Relaxed structures from a DFT study of the etch step (*O)2SiF(OH) + HF(g) + NH3(g) → (*O)2SiF2 + H2O(g) + NH3(g) (HF replacing OH, with NH3 as the proton's relay) on α-quartz SiO2(0001) with 9.7 geminal silanols per nm²

They can include metastable forms, forms that only their symmetry keeps from distorting, and reference structures, such as a clean host or a free molecule. Many lattices were held, and may come from another functional. Learned potentials proposed many of the starting structures, and made any amorphous part.

A slab (2 F, 31 H, 1 N, 83 O and 35 Si atoms), relaxed in r2SCAN+rVV10 with the first 56 atoms held:
152
Lattice="12.8783 0 0 -6.4392 11.153 0 0 0 25" pbc="T T F"
O 4.898 0.035 6
H 0.004 0.703 6.009
O 0.299 1.628 6
H 8.283 2.296 6.009
O 8.578 3.221 6
H 3.683 3.89 6.009
O 3.978 4.815 6
H -0.916 5.483 6.009
O -0.621 6.408 6
H 7.363 7.076 6.009
O 7.658 8.001 6
H 2.764 8.669 6.009
O 3.058 9.595 6
H -1.836 10.263 6.009
H 6.634 0.006 6.192
H 2.035 1.599 6.192
H 10.314 3.192 6.192
H 5.714 4.786 6.192
H 1.115 6.379 6.192
H -3.484 7.972 6.192
H 4.794 9.565 6.192
O 7.541 0.274 6.441
O 2.942 1.867 6.441
O -1.658 3.46 6.441
O 6.621 5.053 6.441
O 2.022 6.647 6.441
O -2.578 8.24 6.441
O 5.701 9.833 6.441
Si 4.106 0.968 7.098
Si -0.493 2.562 7.098
Si 7.786 4.155 7.098
Si 3.187 5.748 7.098
Si -1.413 7.341 7.098
Si 6.866 8.935 7.098
Si 2.267 10.528 7.098
O 9.677 0.513 7.697
O 5.077 2.107 7.697
O 0.478 3.7 7.697
O 8.757 5.293 7.697
O 4.157 6.887 7.697
O -0.442 8.48 7.697
O -5.042 10.073 7.697
O -0.869 1.538 8.291
O 7.41 3.131 8.291
O 2.81 4.724 8.291
O -1.789 6.317 8.291
O 6.49 7.911 8.291
O 1.891 9.504 8.291
O -2.709 11.097 8.291
Si 10.744 0.739 8.89
Si 6.144 2.333 8.89
Si 1.545 3.926 8.89
Si -3.054 5.519 8.89
Si 5.225 7.113 8.89
Si 0.625 8.706 8.89
Si -3.974 10.299 8.89
O 6.634 0.908 9.463
O 2.023 2.518 9.519
O 10.304 4.105 9.493
O 5.696 5.687 9.471
O 1.098 7.285 9.479
O -3.491 8.883 9.486
O 4.777 10.468 9.476
O 10.06 1.569 10.09
O 5.469 3.156 10.102
O 0.85 4.768 10.087
O 9.15 6.369 10.098
O 4.537 7.942 10.094
O -0.062 9.535 10.093
O -4.654 11.133 10.095
Si 1.735 1.468 10.718
Si 10.014 3.06 10.694
Si 5.418 4.658 10.684
Si 0.828 6.261 10.698
Si -3.762 7.863 10.71
Si 4.478 9.441 10.687
Si -0.105 11.037 10.676
O 4.866 0.118 11.303
O 8.539 3.262 11.321
O 3.958 4.847 11.344
O 3.017 9.661 11.339
O 0.265 1.663 11.361
O -0.606 6.497 11.406
O 7.674 8.112 11.399
O 7.442 0.112 11.827
O -1.744 3.277 11.839
O 6.558 4.912 11.803
O 1.986 6.491 11.8
O -2.622 8.108 11.837
O 5.602 9.674 11.824
O 2.849 1.666 11.88
Si 7.851 4.199 12.443
Si 4.176 0.971 12.487
Si -0.451 2.569 12.495
Si 3.268 5.785 12.467
Si -1.323 7.433 12.518
Si 6.905 9.021 12.498
Si 2.316 10.59 12.468
O 8.952 5.27 12.938
O 9.796 0.566 12.953
O 0.622 3.666 13
O 4.367 6.845 12.977
O -4.98 10.173 13.048
O 5.218 2.061 13.05
O -0.28 8.532 13.069
O 3.779 0 13.724
O 7.399 3.362 13.745
O -0.889 1.72 13.797
O 2.809 4.924 13.756
O -1.806 6.574 13.804
O 6.488 8.154 13.793
O 1.912 9.742 13.782
Si -3.038 5.624 14.245
Si 10.699 0.858 14.275
Si 6.15 2.501 14.306
Si 1.561 4.036 14.262
Si 5.262 7.218 14.279
Si 0.76 8.737 14.312
Si -3.96 10.388 14.273
O 1.598 7.406 14.726
O 2.337 2.806 14.982
O -2.292 4.393 14.977
O 6.052 5.984 14.976
H -3.874 8.15 14.997
O 4.867 10.719 14.998
O 6.867 1.312 15.128
H 10.189 3.504 15.135
H 1.15 6.599 15.053
O -3.528 9.071 15.089
H 4.448 9.852 15.145
H -0.313 4.762 15.25
H 5.632 5.114 15.169
H 7.905 6.259 15.209
O 8.859 6.49 15.239
H 3.34 7.811 15.208
F 1.773 0.192 15.339
H 8.853 1.638 15.302
O 9.809 1.832 15.255
H 1.9 1.996 15.279
H 4.272 3.245 15.271
O 5.223 3.459 15.262
O 0.649 4.917 15.3
O 4.29 8.038 15.301
O 0.001 9.223 15.643
H 6.28 0.879 15.815
H -0.432 10.098 15.758
F 5.214 0.148 16.609
H -2.766 8.986 16.724
H -1.722 10.227 17.235
H -1.33 8.562 17.443
N -2.117 9.205 17.498
H -2.581 9.15 18.396

A slab (2 F, 31 H, 1 N, 83 O and 35 Si atoms), relaxed in r2SCAN+rVV10 with the first 56 atoms held:
152
Lattice="12.8783 0 0 -6.4392 11.153 0 0 0 25" pbc="T T F"
O 4.898 0.035 6
H 0.004 0.703 6.009
O 0.299 1.628 6
H 8.283 2.296 6.009
O 8.578 3.221 6
H 3.683 3.89 6.009
O 3.978 4.815 6
H -0.916 5.483 6.009
O -0.621 6.408 6
H 7.363 7.076 6.009
O 7.658 8.001 6
H 2.764 8.669 6.009
O 3.058 9.595 6
H -1.836 10.263 6.009
H 6.634 0.006 6.192
H 2.035 1.599 6.192
H 10.314 3.192 6.192
H 5.714 4.786 6.192
H 1.115 6.379 6.192
H -3.484 7.972 6.192
H 4.794 9.565 6.192
O 7.541 0.274 6.441
O 2.942 1.867 6.441
O -1.658 3.46 6.441
O 6.621 5.053 6.441
O 2.022 6.647 6.441
O -2.578 8.24 6.441
O 5.701 9.833 6.441
Si 4.106 0.968 7.098
Si -0.493 2.562 7.098
Si 7.786 4.155 7.098
Si 3.187 5.748 7.098
Si -1.413 7.341 7.098
Si 6.866 8.935 7.098
Si 2.267 10.528 7.098
O 9.677 0.513 7.697
O 5.077 2.107 7.697
O 0.478 3.7 7.697
O 8.757 5.293 7.697
O 4.157 6.887 7.697
O -0.442 8.48 7.697
O -5.042 10.073 7.697
O -0.869 1.538 8.291
O 7.41 3.131 8.291
O 2.81 4.724 8.291
O -1.789 6.317 8.291
O 6.49 7.911 8.291
O 1.891 9.504 8.291
O -2.709 11.097 8.291
Si 10.744 0.739 8.89
Si 6.144 2.333 8.89
Si 1.545 3.926 8.89
Si -3.054 5.519 8.89
Si 5.225 7.113 8.89
Si 0.625 8.706 8.89
Si -3.974 10.299 8.89
O 6.666 0.913 9.449
O 2.035 2.521 9.524
O 10.304 4.109 9.501
O 5.69 5.685 9.476
O 1.06 7.277 9.49
O -3.489 8.878 9.466
O 4.778 10.47 9.481
O 10.068 1.576 10.095
O 5.471 3.151 10.108
O 0.853 4.757 10.093
O 9.121 6.368 10.086
O 4.546 7.95 10.096
O -0.05 9.537 10.09
O -4.656 11.133 10.092
Si 1.739 1.465 10.721
Si 10.032 3.066 10.708
Si 5.418 4.655 10.688
Si 0.8 6.244 10.703
Si -3.789 7.869 10.691
Si 4.499 9.448 10.702
Si -0.097 11.043 10.653
O 4.861 0.129 11.226
O 0.267 1.681 11.348
O 3.03 9.669 11.349
O 8.564 3.267 11.358
O 3.956 4.85 11.353
O -0.641 6.405 11.426
O 7.666 8.165 11.389
O 7.428 0.107 11.832
O -1.714 3.298 11.839
O 6.556 4.9 11.81
O 1.961 6.506 11.8
O -2.629 8.079 11.797
O 5.607 9.699 11.846
O 2.845 1.644 11.895
Si 3.265 5.821 12.445
Si 4.144 0.871 12.465
Si -0.425 2.578 12.5
Si 7.841 4.187 12.471
Si -1.371 7.377 12.495
Si 6.954 9.108 12.517
Si 2.313 10.595 12.465
O 4.356 6.903 12.927
O 9.769 0.57 12.986
O 0.673 3.646 13.023
O 8.919 5.265 13.006
O -0.279 8.465 12.977
O 5.185 1.937 13.099
O -4.953 10.212 13.118
O -2.65 10.943 13.603
O 7.354 3.328 13.749
O -0.888 1.716 13.777
O 2.806 5.032 13.779
O -1.88 6.629 13.845
O 6.507 8.144 13.77
O 1.878 9.729 13.77
Si 5.261 7.223 14.235
Si 10.718 0.856 14.278
Si 6.123 2.445 14.31
Si 1.569 4.12 14.283
Si -3.012 5.547 14.289
Si 0.611 8.861 14.263
Si -3.98 10.508 14.517
H -4.834 8.401 14.727
O -2.091 4.323 14.828
H -1.173 10.127 14.783
O 6.011 5.963 14.926
F 1.447 0.524 15.024
O 4.864 10.715 15.009
O 6.93 1.288 15.122
O 2.34 2.959 15.109
H 10.384 3.46 15.093
H 5.58 5.102 15.125
O 1.259 7.664 15.129
O -4.137 8.953 15.114
H 4.459 9.839 15.126
H 1.939 2.078 15.241
H -0.352 4.805 15.156
O 0.597 5.053 15.22
H 0.911 6.742 15.17
O -0.392 9.749 15.238
H 8.905 1.692 15.309
O 9.865 1.85 15.276
H 4.242 3.214 15.273
O 5.204 3.395 15.274
H 3.353 7.846 15.253
O 4.304 8.051 15.276
H 6.538 0.445 15.396
H 7.971 6.052 15.367
O 8.936 6.11 15.5
F -3.009 10.796 15.9
H -3.164 8.491 16.15
H -1.497 8.71 16.442
N -2.355 8.319 16.86
H -2.269 7.325 17.051
H -2.564 8.838 17.708

A slab (2 F, 31 H, 1 N, 83 O and 35 Si atoms), relaxed in r2SCAN+rVV10 with the first 56 atoms held:
152
Lattice="12.8783 0 0 -6.4392 11.153 0 0 0 25" pbc="T T F"
O 4.898 0.035 6
H 0.004 0.703 6.009
O 0.299 1.628 6
H 8.283 2.296 6.009
O 8.578 3.221 6
H 3.683 3.89 6.009
O 3.978 4.815 6
H -0.916 5.483 6.009
O -0.621 6.408 6
H 7.363 7.076 6.009
O 7.658 8.001 6
H 2.764 8.669 6.009
O 3.058 9.595 6
H -1.836 10.263 6.009
H 6.634 0.006 6.192
H 2.035 1.599 6.192
H 10.314 3.192 6.192
H 5.714 4.786 6.192
H 1.115 6.379 6.192
H -3.484 7.972 6.192
H 4.794 9.565 6.192
O 7.541 0.274 6.441
O 2.942 1.867 6.441
O -1.658 3.46 6.441
O 6.621 5.053 6.441
O 2.022 6.647 6.441
O -2.578 8.24 6.441
O 5.701 9.833 6.441
Si 4.106 0.968 7.098
Si -0.493 2.562 7.098
Si 7.786 4.155 7.098
Si 3.187 5.748 7.098
Si -1.413 7.341 7.098
Si 6.866 8.935 7.098
Si 2.267 10.528 7.098
O 9.677 0.513 7.697
O 5.077 2.107 7.697
O 0.478 3.7 7.697
O 8.757 5.293 7.697
O 4.157 6.887 7.697
O -0.442 8.48 7.697
O -5.042 10.073 7.697
O -0.869 1.538 8.291
O 7.41 3.131 8.291
O 2.81 4.724 8.291
O -1.789 6.317 8.291
O 6.49 7.911 8.291
O 1.891 9.504 8.291
O -2.709 11.097 8.291
Si 10.744 0.739 8.89
Si 6.144 2.333 8.89
Si 1.545 3.926 8.89
Si -3.054 5.519 8.89
Si 5.225 7.113 8.89
Si 0.625 8.706 8.89
Si -3.974 10.299 8.89
O 6.611 0.908 9.477
O 2.016 2.511 9.497
O 10.302 4.097 9.479
O 5.692 5.688 9.478
O 1.062 7.271 9.469
O -3.517 8.873 9.479
O 4.789 10.472 9.48
O 10.089 1.571 10.107
O 5.467 3.165 10.098
O 0.865 4.759 10.102
O 9.148 6.346 10.097
O 4.551 7.949 10.097
O -0.038 9.536 10.104
O -4.644 11.141 10.097
Si 1.782 1.478 10.722
Si 10.074 3.069 10.705
Si 5.438 4.66 10.695
Si 0.815 6.255 10.698
Si -3.769 7.841 10.698
Si 4.539 9.446 10.703
Si -0.079 11.034 10.699
O 4.926 0.067 11.408
O 0.349 1.691 11.44
O 8.614 3.245 11.388
O 3.998 4.873 11.401
O -0.608 6.442 11.444
O 7.654 8.005 11.381
O 3.093 9.665 11.39
O 7.517 0.138 11.797
O 2.966 1.718 11.794
O -1.639 3.331 11.794
O 6.605 4.901 11.79
O 1.997 6.54 11.765
O -2.603 8.093 11.786
O 5.69 9.672 11.815
Si 3.285 5.874 12.449
Si 4.231 1.026 12.512
Si -0.37 2.644 12.531
Si 7.902 4.22 12.456
Si -1.336 7.424 12.51
Si 6.993 8.989 12.485
Si 2.372 10.621 12.474
O 8.997 5.311 12.923
O 4.37 6.973 12.923
O 9.853 0.582 12.988
O 5.312 2.143 12.972
O -0.248 8.506 13.009
O -4.765 10.02 12.951
O 0.709 3.73 13.06
O -0.924 1.877 13.836
O 7.433 3.458 13.808
O 2.813 5.145 13.811
O -1.844 6.659 13.849
O 6.509 8.196 13.822
O 1.915 9.804 13.793
O 3.821 0.229 13.854
F 1.57 0.969 14.118
Si 5.238 7.3 14.244
Si 10.725 0.954 14.303
Si 6.176 2.547 14.277
Si 1.576 4.239 14.331
Si -3.013 5.623 14.255
Si 0.648 8.932 14.29
Si -4.046 10.628 14.286
F -3.164 9.289 14.793
H 2.066 2.181 14.938
O -2.168 4.406 14.91
O 5.949 6.045 14.999
O 6.899 1.332 15.066
H 10.29 3.549 15.149
H 5.546 5.152 15.123
H 7.848 6.048 15.082
O 1.371 7.73 15.097
H -1.258 9.782 15.073
H 4.564 9.971 15.147
O 4.969 10.855 15.069
H 6.513 0.435 15.181
O 2.316 3.094 15.211
H 4.264 3.299 15.247
O 5.227 3.479 15.24
H -0.345 4.926 15.225
H 0.963 6.843 15.227
O -0.302 9.877 15.236
H 8.832 1.68 15.285
O 9.79 1.867 15.294
O 0.6 5.176 15.253
O 8.781 6.21 15.339
H 3.349 7.984 15.271
O 4.31 8.168 15.281
O -4.919 10.473 15.743
H -5.747 10.975 15.697
H 8.324 7.498 16.344
H -5.07 9.151 16.408
H 6.767 7.832 16.837
N 7.728 8.168 16.879
H 8.027 8.207 17.847

A slab (2 F, 31 H, 1 N, 83 O and 35 Si atoms), relaxed in r2SCAN+rVV10 with the first 56 atoms held:
152
Lattice="12.8783 0 0 -6.4392 11.153 0 0 0 25" pbc="T T F"
O 4.898 0.035 6
H 0.004 0.703 6.009
O 0.299 1.628 6
H 8.283 2.296 6.009
O 8.578 3.221 6
H 3.683 3.89 6.009
O 3.978 4.815 6
H -0.916 5.483 6.009
O -0.621 6.408 6
H 7.363 7.076 6.009
O 7.658 8.001 6
H 2.764 8.669 6.009
O 3.058 9.595 6
H -1.836 10.263 6.009
H 6.634 0.006 6.192
H 2.035 1.599 6.192
H 10.314 3.192 6.192
H 5.714 4.786 6.192
H 1.115 6.379 6.192
H -3.484 7.972 6.192
H 4.794 9.565 6.192
O 7.541 0.274 6.441
O 2.942 1.867 6.441
O -1.658 3.46 6.441
O 6.621 5.053 6.441
O 2.022 6.647 6.441
O -2.578 8.24 6.441
O 5.701 9.833 6.441
Si 4.106 0.968 7.098
Si -0.493 2.562 7.098
Si 7.786 4.155 7.098
Si 3.187 5.748 7.098
Si -1.413 7.341 7.098
Si 6.866 8.935 7.098
Si 2.267 10.528 7.098
O 9.677 0.513 7.697
O 5.077 2.107 7.697
O 0.478 3.7 7.697
O 8.757 5.293 7.697
O 4.157 6.887 7.697
O -0.442 8.48 7.697
O -5.042 10.073 7.697
O -0.869 1.538 8.291
O 7.41 3.131 8.291
O 2.81 4.724 8.291
O -1.789 6.317 8.291
O 6.49 7.911 8.291
O 1.891 9.504 8.291
O -2.709 11.097 8.291
Si 10.744 0.739 8.89
Si 6.144 2.333 8.89
Si 1.545 3.926 8.89
Si -3.054 5.519 8.89
Si 5.225 7.113 8.89
Si 0.625 8.706 8.89
Si -3.974 10.299 8.89
O 6.64 0.911 9.465
O 2.026 2.508 9.487
O 10.292 4.103 9.495
O 5.705 5.695 9.487
O 1.099 7.284 9.483
O -3.499 8.879 9.484
O 4.795 10.481 9.494
O 10.039 1.581 10.082
O 5.48 3.166 10.105
O 0.84 4.753 10.082
O 9.144 6.362 10.098
O 4.541 7.95 10.09
O -0.061 9.534 10.09
O -4.651 11.127 10.1
Si 1.728 1.472 10.69
Si 10.005 3.07 10.708
Si 5.436 4.666 10.705
Si 0.792 6.246 10.684
Si -3.779 7.856 10.704
Si 4.497 9.444 10.698
Si -0.1 11.034 10.671
O 4.86 0.109 11.279
O 0.264 1.663 11.336
O 3.964 4.866 11.347
O -0.666 6.474 11.339
O 3.027 9.668 11.33
O 8.57 3.324 11.404
O 7.653 8.092 11.383
O 7.44 0.102 11.832
O 2.851 1.698 11.838
O -1.729 3.276 11.829
O 6.558 4.918 11.842
O 1.913 6.448 11.829
O -2.647 8.106 11.836
O 5.615 9.662 11.848
Si 4.18 1.012 12.428
Si -0.438 2.573 12.477
Si 7.859 4.25 12.535
Si 3.232 5.781 12.463
Si -1.352 7.393 12.483
Si 6.893 8.952 12.524
Si 2.328 10.59 12.462
O 9.809 0.557 12.959
O 5.244 2.087 12.967
O 0.638 3.671 12.964
O 4.248 6.916 12.97
O -0.275 8.489 12.991
O 8.902 5.344 13.096
O -4.957 10.071 13.104
O 3.777 0.094 13.705
O -0.843 1.695 13.771
O 7.382 3.367 13.805
O 2.819 4.9 13.762
O -1.776 6.556 13.787
O 6.453 8.043 13.776
O 1.923 9.714 13.763
Si 1.546 4.035 14.249
Si -3.863 10.333 14.234
Si 10.758 0.821 14.258
Si 6.163 2.42 14.265
Si 5.184 7.173 14.275
Si 0.693 8.793 14.254
Si -2.967 5.602 14.358
O -2.119 4.294 14.831
F -3.174 9.014 14.764
O 6.935 1.168 14.94
O 1.415 7.514 14.931
O 4.957 10.666 14.926
O 2.273 2.754 14.957
H 5.358 4.98 15.043
O 5.787 5.852 14.954
H 10.335 3.456 15.112
H 0.983 6.655 15.125
H 4.514 9.813 15.105
H 6.536 0.303 15.161
H -0.338 4.72 15.215
H 8.929 1.592 15.286
O 9.888 1.757 15.287
H 4.242 3.015 15.258
O 5.191 3.23 15.308
O 0.626 4.909 15.275
H 3.351 7.866 15.332
O 4.301 8.085 15.316
O -0.159 9.691 15.335
H 1.751 2.056 15.369
H -1.058 9.39 15.517
F -4.529 11.053 15.472
O 9.161 6.199 15.637
H 8.609 7.01 15.684
H 6.91 8.808 16.404
O 7.673 8.259 16.61
H 6.498 5.546 17.12
H 7.339 7.543 17.219
H 7.979 5.502 17.788
N 7.062 5.931 17.872
H 6.657 5.645 18.754

A slab (2 F, 31 H, 1 N, 83 O and 35 Si atoms), relaxed in r2SCAN+rVV10 with the first 56 atoms held:
152
Lattice="12.8783 0 0 -6.4392 11.153 0 0 0 25" pbc="T T F"
O 4.898 0.035 6
H 0.004 0.703 6.009
O 0.299 1.628 6
H 8.283 2.296 6.009
O 8.578 3.221 6
H 3.683 3.89 6.009
O 3.978 4.815 6
H -0.916 5.483 6.009
O -0.621 6.408 6
H 7.363 7.076 6.009
O 7.658 8.001 6
H 2.764 8.669 6.009
O 3.058 9.595 6
H -1.836 10.263 6.009
H 6.634 0.006 6.192
H 2.035 1.599 6.192
H 10.314 3.192 6.192
H 5.714 4.786 6.192
H 1.115 6.379 6.192
H -3.484 7.972 6.192
H 4.794 9.565 6.192
O 7.541 0.274 6.441
O 2.942 1.867 6.441
O -1.658 3.46 6.441
O 6.621 5.053 6.441
O 2.022 6.647 6.441
O -2.578 8.24 6.441
O 5.701 9.833 6.441
Si 4.106 0.968 7.098
Si -0.493 2.562 7.098
Si 7.786 4.155 7.098
Si 3.187 5.748 7.098
Si -1.413 7.341 7.098
Si 6.866 8.935 7.098
Si 2.267 10.528 7.098
O 9.677 0.513 7.697
O 5.077 2.107 7.697
O 0.478 3.7 7.697
O 8.757 5.293 7.697
O 4.157 6.887 7.697
O -0.442 8.48 7.697
O -5.042 10.073 7.697
O -0.869 1.538 8.291
O 7.41 3.131 8.291
O 2.81 4.724 8.291
O -1.789 6.317 8.291
O 6.49 7.911 8.291
O 1.891 9.504 8.291
O -2.709 11.097 8.291
Si 10.744 0.739 8.89
Si 6.144 2.333 8.89
Si 1.545 3.926 8.89
Si -3.054 5.519 8.89
Si 5.225 7.113 8.89
Si 0.625 8.706 8.89
Si -3.974 10.299 8.89
O 6.623 0.906 9.468
O 2.013 2.502 9.479
O 10.294 4.105 9.501
O 5.7 5.694 9.489
O 1.13 7.284 9.457
O -3.511 8.881 9.499
O 4.796 10.485 9.501
O 10.044 1.582 10.084
O 5.476 3.167 10.101
O 0.853 4.752 10.086
O 9.14 6.361 10.096
O 4.555 7.956 10.095
O -0.066 9.528 10.092
O -4.654 11.131 10.099
Si 1.73 1.474 10.692
Si 10.005 3.069 10.711
Si 5.432 4.663 10.706
Si 0.813 6.255 10.659
Si -3.784 7.85 10.716
Si 4.519 9.447 10.709
Si -0.11 11.029 10.676
O 4.861 0.098 11.314
O -0.657 6.499 11.267
O 0.275 1.668 11.364
O 8.566 3.309 11.402
O 3.962 4.861 11.355
O 7.654 8.066 11.418
O 3.052 9.66 11.355
O 7.45 0.1 11.816
O 2.865 1.722 11.818
O -1.732 3.278 11.84
O 6.56 4.912 11.838
O 1.92 6.463 11.816
O -2.645 8.089 11.844
O 5.649 9.677 11.849
Si 4.182 1.038 12.439
Si -1.324 7.385 12.442
Si -0.439 2.581 12.493
Si 7.853 4.234 12.531
Si 3.234 5.793 12.458
Si 6.92 8.967 12.547
Si 2.329 10.591 12.462
O 5.258 2.119 12.946
O 4.265 6.928 12.945
O 9.806 0.567 12.953
O 0.62 3.689 12.996
O -0.25 8.474 12.959
O 8.908 5.319 13.083
O -4.894 10.05 13.118
O 3.76 0.187 13.747
O -1.698 6.466 13.707
O -0.867 1.721 13.796
O 7.385 3.371 13.814
O 2.803 4.946 13.772
O 6.429 8.113 13.825
O 1.911 9.739 13.774
Si 10.713 0.868 14.267
Si 6.151 2.437 14.268
Si 1.542 4.066 14.268
Si -2.971 5.665 14.319
Si 5.178 7.184 14.264
Si 0.662 8.829 14.252
Si -3.827 10.353 14.286
O 6.912 1.176 14.939
O 5.838 5.89 14.928
O 2.28 2.796 14.976
O -2.283 4.397 15.049
O 1.405 7.571 14.958
O -3.039 9.143 14.974
O 4.861 10.716 15.001
H 6.505 0.309 15.148
H -3.365 8.201 15.137
H 4.411 9.852 15.051
H 10.186 3.512 15.175
H 5.417 5.042 15.157
H 0.978 6.712 15.16
H 8.865 1.633 15.264
O 9.821 1.827 15.254
H 1.793 2.023 15.283
H 4.235 3.047 15.263
O 5.186 3.253 15.306
H -0.325 4.763 15.289
O 0.635 4.95 15.3
O -3.674 6.716 15.321
H 3.28 7.85 15.262
O 4.237 8.06 15.298
H -1.216 9.502 15.265
O -0.258 9.71 15.276
F -4.639 11.151 15.416
H 8.592 6.596 16.11
H 6.748 9.595 16.551
H 5.48 8.633 16.902
N 6.423 8.88 17.198
F 7.782 6.855 17.345
H 7.194 7.756 17.258
H 6.364 9.309 18.116

A slab (2 F, 31 H, 1 N, 83 O and 35 Si atoms), relaxed in r2SCAN+rVV10 with the first 56 atoms held:
152
Lattice="12.8783 0 0 -6.4392 11.153 0 0 0 25" pbc="T T F"
O 4.898 0.035 6
H 0.004 0.703 6.009
O 0.299 1.628 6
H 8.283 2.296 6.009
O 8.578 3.221 6
H 3.683 3.89 6.009
O 3.978 4.815 6
H -0.916 5.483 6.009
O -0.621 6.408 6
H 7.363 7.076 6.009
O 7.658 8.001 6
H 2.764 8.669 6.009
O 3.058 9.595 6
H -1.836 10.263 6.009
H 6.634 0.006 6.192
H 2.035 1.599 6.192
H 10.314 3.192 6.192
H 5.714 4.786 6.192
H 1.115 6.379 6.192
H -3.484 7.972 6.192
H 4.794 9.565 6.192
O 7.541 0.274 6.441
O 2.942 1.867 6.441
O -1.658 3.46 6.441
O 6.621 5.053 6.441
O 2.022 6.647 6.441
O -2.578 8.24 6.441
O 5.701 9.833 6.441
Si 4.106 0.968 7.098
Si -0.493 2.562 7.098
Si 7.786 4.155 7.098
Si 3.187 5.748 7.098
Si -1.413 7.341 7.098
Si 6.866 8.935 7.098
Si 2.267 10.528 7.098
O 9.677 0.513 7.697
O 5.077 2.107 7.697
O 0.478 3.7 7.697
O 8.757 5.293 7.697
O 4.157 6.887 7.697
O -0.442 8.48 7.697
O -5.042 10.073 7.697
O -0.869 1.538 8.291
O 7.41 3.131 8.291
O 2.81 4.724 8.291
O -1.789 6.317 8.291
O 6.49 7.911 8.291
O 1.891 9.504 8.291
O -2.709 11.097 8.291
Si 10.744 0.739 8.89
Si 6.144 2.333 8.89
Si 1.545 3.926 8.89
Si -3.054 5.519 8.89
Si 5.225 7.113 8.89
Si 0.625 8.706 8.89
Si -3.974 10.299 8.89
O 6.63 0.908 9.466
O 2.026 2.515 9.505
O 10.295 4.102 9.496
O 5.694 5.69 9.484
O 1.092 7.285 9.483
O -3.494 8.886 9.493
O 4.806 10.472 9.463
O 10.06 1.566 10.092
O 5.464 3.157 10.098
O 0.854 4.768 10.091
O 9.15 6.37 10.098
O 4.536 7.944 10.089
O -0.061 9.534 10.093
O -4.659 11.135 10.092
Si 1.732 1.472 10.707
Si 10.011 3.058 10.699
Si 5.414 4.654 10.692
Si 0.823 6.261 10.704
Si -3.763 7.863 10.716
Si 4.489 9.446 10.67
Si -0.111 11.035 10.677
O 4.857 0.103 11.302
O 8.539 3.251 11.338
O 3.017 9.693 11.278
O 0.266 1.681 11.35
O 3.955 4.843 11.357
O -0.609 6.493 11.418
O 7.672 8.107 11.408
O 7.434 0.114 11.831
O -1.743 3.285 11.84
O 6.551 4.891 11.818
O 1.98 6.497 11.809
O -2.623 8.103 11.842
O 5.595 9.665 11.827
O 2.85 1.678 11.863
Si 2.331 10.597 12.432
Si 4.167 0.974 12.473
Si -0.443 2.585 12.49
Si 7.844 4.181 12.463
Si 3.264 5.791 12.471
Si -1.329 7.426 12.533
Si 6.9 9.017 12.505
O 9.809 0.571 12.927
O 5.225 2.056 13.024
O 0.625 3.686 12.997
O 8.936 5.26 12.958
O 4.358 6.859 12.974
O -4.988 10.175 13.046
O -0.289 8.518 13.094
O 3.762 0.041 13.733
O 1.963 9.698 13.716
O -0.873 1.722 13.785
O 7.397 3.348 13.771
O 2.8 4.96 13.779
O -1.823 6.561 13.812
O 6.482 8.146 13.802
Si 10.719 0.848 14.25
Si 6.168 2.43 14.289
Si 1.547 4.068 14.272
Si -3.039 5.598 14.258
Si 5.252 7.211 14.281
Si 0.728 8.847 14.325
Si -3.96 10.387 14.269
O 4.897 10.699 14.946
O 6.931 1.21 15.015
O 2.312 2.826 14.987
O -2.281 4.366 14.975
O 6.041 5.959 14.956
O 1.46 7.547 14.965
H -3.846 8.179 14.984
H 10.203 3.476 15.135
O -3.48 9.081 15.057
H 4.458 9.851 15.133
H 6.586 0.308 15.232
O 9.825 1.803 15.244
H 5.63 5.09 15.158
H 7.892 6.219 15.197
H 1.009 6.711 15.2
F 1.763 0.182 15.341
H 8.869 1.603 15.265
H 1.859 2.017 15.261
H 4.3 3.176 15.28
O 5.258 3.353 15.296
H -0.332 4.763 15.27
O 0.626 4.948 15.295
O 8.849 6.427 15.283
H 3.34 7.81 15.284
O 4.295 8.021 15.323
O -0.014 9.786 15.415
H -0.395 9.341 16.225
H -3.497 7.242 17.165
F -0.854 8.512 17.431
H -3.741 8.828 17.449
H -1.902 8.288 17.583
N -3.213 8.019 17.761
H -3.458 7.81 18.722
